Relaxed surfaces of TlNCTh2 (I-4m2)

Miller indices refer to the conventional cell with roughly a = 4.3 Å, c = 12.2 Å. A slab's termination, or an adsorbate's site, needn't be the most stable one. Unless it was free, the lattice is the bulk crystal's, which may come from another functional.

A (103) slab (5 C, 5 N, 10 Th and 5 Tl atoms), relaxed in r2SCAN with the first 7 atoms held:
25
Lattice="4.2855 0 0 -2.1427 8.9892 0 0 0 29.1003" pbc="T T F"
C 2.143 6.589 12.303
N 0 5.056 13.801
Th 2.143 5.788 14.55
Th 0 2.792 14.551
Tl 0 8.785 14.55
C 2.143 3.524 15.299
N 0 1.992 16.797
N 2.143 2.086 7.851
Th 0 2.741 8.399
Th 0 8.815 8.589
Tl 2.143 5.702 8.841
C 0 0.615 9.28
N 0 8.135 10.799
Tl 2.142 2.92 11.35
Th 0 5.833 11.577
Th 2.143 8.864 11.561
Th 2.143 2.741 17.541
Th 2.143 8.742 17.571
Tl 0 5.705 17.668
C 2.143 0.481 18.34
N 2.143 8.033 19.868
Tl 0.001 3.014 20.404
Th 2.143 5.81 20.466
Th 0 8.72 20.567
C 0 6.408 21.168

A (001) slab (3 C, 3 N, 6 Th and 3 Tl atoms), relaxed in r2SCAN with the first 5 atoms held:
15
Lattice="4.2855 0 0 0 4.2855 0 0 0 32.3757" pbc="T T F"
Th 2.143 2.143 14.094
C 2.143 0 15.14
N 0 2.143 15.14
Th 0 0 16.187
Tl 2.143 2.143 18.282
Th 0 0 7.843
N 2.143 0 8.795
C 0 2.143 8.834
Th 2.143 2.143 9.916
Tl 0 0 12
Th 0 0 20.374
N 2.143 0 21.431
C 0 2.143 21.43
Th 2.143 2.143 22.475
Tl 0 0 24.413

A (001) slab (6 C, 6 N, 12 Th and 6 Tl atoms), relaxed in r2SCAN:
30
Lattice="6.0605 0 0 0 6.0605 0 0 0 34.4709" pbc="T T F"
Tl 0 0 8.103
Th 3.03 0 9.899
Th 0 3.03 9.9
N 1.521 1.521 10.923
C 4.554 1.507 10.908
N 4.54 4.54 10.923
C 1.507 4.554 10.908
Th 0 0 12
Th 3.03 3.03 11.974
Tl 3.03 0 14.082
Tl 0 3.03 14.083
Th 0 0 16.189
Th 3.03 3.03 16.188
C 1.515 1.515 17.235
N 4.545 1.515 17.235
N 1.516 4.545 17.235
C 4.545 4.545 17.235
Th 3.03 0 18.283
Th 0 3.03 18.282
Tl 0 0 20.388
Tl 3.03 3.03 20.389
Th 3.03 0 22.497
Th 0 3.03 22.471
N 1.521 1.51 23.548
N 4.54 4.551 23.548
C 4.554 1.523 23.563
C 1.507 4.537 23.563
Th 0 0 24.571
Th 3.03 3.03 24.572
Tl 0 3.03 26.368

A (107) slab (7 C, 7 N, 14 Th and 7 Tl atoms), relaxed in r2SCAN with the first 14 atoms held:
35
Lattice="4.2855 0 0 -2.1427 16.2621 0 0 0 27.7626" pbc="T T F"
Th 0 1.618 11.673
Th 0 11.143 12.226
N 0 13.524 12.364
Tl 2.143 4.404 12.778
C 2.143 11.547 13.192
Th 2.143 13.928 13.329
Th 0 7.19 13.882
N 0 9.571 14.02
Tl 2.143 0.452 14.434
C 2.143 7.595 14.848
Th 2.143 9.975 14.985
Th 0 3.238 15.538
N 0 5.618 15.675
Tl 0 12.761 16.089
Tl 2.143 15.918 8.044
Th 2.143 2.739 8.923
N 2.143 5.095 9.129
Tl 2.143 12.567 9.487
C 0 3.188 9.869
Th 0 5.486 9.89
Th 0 15.082 10.581
N 2.143 1.236 10.694
Tl 2.143 8.256 11.284
C 2.143 15.499 11.514
C 2.143 3.651 16.557
Th 2.143 6.062 16.618
Th 2.143 15.538 17.191
N 0 1.669 17.399
Tl 0 9.009 17.683
C 0 15.933 18.209
Th 2.143 2.036 18.274
Th 2.143 11.651 18.673
N 2.143 13.96 19.004
C 0 11.944 19.583
Th 0 14.248 19.898

A (102) slab (6 C, 6 N, 12 Th and 6 Tl atoms), relaxed in r2SCAN with the first 13 atoms held:
30
Lattice="4.2855 0 0 0 15.2117 0 0 0 26.2414" pbc="T T F"
N 2.143 0.181 11.35
Tl 2.143 3.984 11.35
C 2.143 7.787 11.35
Th 0 1.046 11.94
Th 2.143 13.321 12.531
N 0 6.58 13.121
Tl 0 10.383 13.121
C 0 14.185 13.121
Th 2.143 7.444 13.71
Th 0 4.508 14.301
Tl 2.143 1.569 14.891
C 2.143 5.372 14.891
N 2.143 12.978 14.891
N 2.143 2.465 7.927
Th 0 3.177 8.358
Th 2.143 0.369 9.039
C 0 1.271 9.559
N 0 8.991 9.668
Tl 0 12.636 9.904
Th 2.143 9.723 10.109
Th 0 6.899 10.785
Th 0 13.793 15.506
Th 2.143 10.931 15.928
Tl 0 8.258 16.529
C 0 11.628 16.545
N 0 4.345 16.681
Th 2.143 5.158 17.229
Th 0 2.304 17.716
Tl 2.143 14.926 18.146
C 2.143 3.018 18.287

A (105) slab (6 C, 6 N, 12 Th and 6 Tl atoms), relaxed in r2SCAN with the first 12 atoms held:
30
Lattice="4.2855 0 0 -2.1427 12.4204 0 0 0 28.0864" pbc="T T F"
C 2.143 12.162 11.604
Tl 2.143 5.027 12.146
N 0 10.313 12.688
Th 0 7.936 12.869
Th 2.143 10.843 13.591
C 2.143 8.465 13.772
Tl 2.143 1.331 14.314
N 0 6.617 14.856
Th 0 4.239 15.037
Th 2.143 7.146 15.759
C 2.143 4.768 15.94
Tl 0 10.055 16.482
Tl 2.143 12.191 8.094
N 2.143 5.261 8.494
Th 2.143 2.899 8.594
Th 0 5.751 9.202
C 0 3.463 9.473
Tl 2.143 8.857 9.98
N 2.143 1.615 10.532
Th 0 11.613 10.717
Th 0 2.126 11.466
N 0 3.008 17.123
Th 0 0.654 17.283
Th 2.143 3.578 17.957
C 2.143 1.17 18.271
Tl 0 6.652 18.594
Th 2.143 9.366 19.176
N 2.143 11.694 19.271
C 0 9.745 20.04
Th 0 12.084 20.108

A (101) slab (4 C, 4 N, 8 Th and 4 Tl atoms), relaxed in r2SCAN with the first 8 atoms held:
20
Lattice="4.2855 0 0 -2.1427 6.6389 0 0 0 30.8304" pbc="T T F"
Th 0 2.581 12.204
Th 0 6.547 13.556
C 0 0.899 13.894
Tl 2.143 3.873 14.908
N 2.143 0.207 15.922
Th 0 1.198 16.26
Th 0 5.164 17.612
C 2.143 6.155 17.95
N 2.143 2.989 7.893
Th 0 3.786 8.125
Th 2.143 1.262 9.517
C 0 2.29 9.821
Tl 2.143 5.175 10.72
N 2.143 1.572 11.827
Tl 2.143 2.443 19.015
N 0 5.438 19.971
Th 2.143 6.41 20.335
Th 0 3.793 21.546
C 2.143 4.621 21.941
Tl 2.143 1.401 22.694
